Relaxed crystal structures

Li4Ba3Sb4 (Immm), relaxed in r2SCAN+rVV10:
{"group": "Immm", "cell": {"a": 5.006, "b": 7.626, "c": 16.466}, "sites": [["Li", "8l", 0, 0.3065, 0.3246], ["Ba", "2a", 0, 0, 0], ["Ba", "4j", 0.5, 0, 0.3677], ["Sb", "4h", 0, 0.1854, 0.5], ["Sb", "4i", 0, 0, 0.2131]]}

LiBaSb (P63/mmc), relaxed in r2SCANh:
{"group": "P6_3/mmc", "cell": {"a": 4.923, "c": 9.188}, "sites": [["Ba", "2a", 0, 0, 0], ["Li", "2d", "1/3", "2/3", 0.75], ["Sb", "2c", "1/3", "2/3", 0.25]]}

NaBaSb (P63/mmc), relaxed in r2SCAN+rVV10:
{"group": "P6_3/mmc", "cell": {"a": 5.255, "c": 8.656}, "sites": [["Ba", "2a", 0, 0, 0], ["Na", "2d", "1/3", "2/3", 0.75], ["Sb", "2c", "1/3", "2/3", 0.25]]}

KLi4BaSb3 (P4/mmm), relaxed in r2SCAN+rVV10:
{"group": "P4/mmm", "cell": {"a": 4.899, "c": 9.478}, "sites": [["Ba", "1a", 0, 0, 0], ["K", "1d", 0.5, 0.5, 0.5], ["Li", "4i", 0, 0.5, 0.3049], ["Sb", "2h", 0.5, 0.5, 0.1487], ["Sb", "1b", 0, 0, 0.5]]}

Na5BaSb3 (P4/mmm), relaxed in r2SCAN+rVV10:
{"group": "P4/mmm", "cell": {"a": 4.983, "c": 10.682}, "sites": [["Ba", "1a", 0, 0, 0], ["Na", "1d", 0.5, 0.5, 0.5], ["Na", "4i", 0, 0.5, 0.304], ["Sb", "2h", 0.5, 0.5, 0.1328], ["Sb", "1b", 0, 0, 0.5]]}

NaLi4BaSb3 (P4/mmm), relaxed in r2SCAN+rVV10:
{"group": "P4/mmm", "cell": {"a": 4.786, "c": 9.307}, "sites": [["Ba", "1a", 0, 0, 0], ["Na", "1d", 0.5, 0.5, 0.5], ["Li", "4i", 0, 0.5, 0.3099], ["Sb", "2h", 0.5, 0.5, 0.1528], ["Sb", "1b", 0, 0, 0.5]]}

KNa4BaSb3 (P4/mmm), relaxed in r2SCAN+rVV10:
{"group": "P4/mmm", "cell": {"a": 5.12, "c": 10.512}, "sites": [["Ba", "1a", 0, 0, 0], ["K", "1d", 0.5, 0.5, 0.5], ["Na", "4i", 0, 0.5, 0.3022], ["Sb", "2h", 0.5, 0.5, 0.1345], ["Sb", "1b", 0, 0, 0.5]]}

LiBaAlSb2 (I-4m2), relaxed in r2SCAN+rVV10:
{"group": "I-4m2", "cell": {"a": 4.373, "c": 14.494}, "sites": [["Ba", "2a", 0, 0, 0], ["Li", "2c", 0, 0.5, 0.25], ["Al", "2d", 0, 0.5, 0.75], ["Sb", "4e", 0, 0, 0.3644]]}

LiBaInSb2 (I-4m2), relaxed in r2SCAN+rVV10:
{"group": "I-4m2", "cell": {"a": 4.495, "c": 14.721}, "sites": [["Ba", "2a", 0, 0, 0], ["Li", "2c", 0, 0.5, 0.25], ["In", "2d", 0, 0.5, 0.75], ["Sb", "4e", 0, 0, 0.3724]]}

NaBaInSb2 (I-4m2), relaxed in r2SCAN+rVV10:
{"group": "I-4m2", "cell": {"a": 4.639, "c": 14.705}, "sites": [["Ba", "2a", 0, 0, 0], ["Na", "2c", 0, 0.5, 0.25], ["In", "2d", 0, 0.5, 0.75], ["Sb", "4e", 0, 0, 0.3785]]}
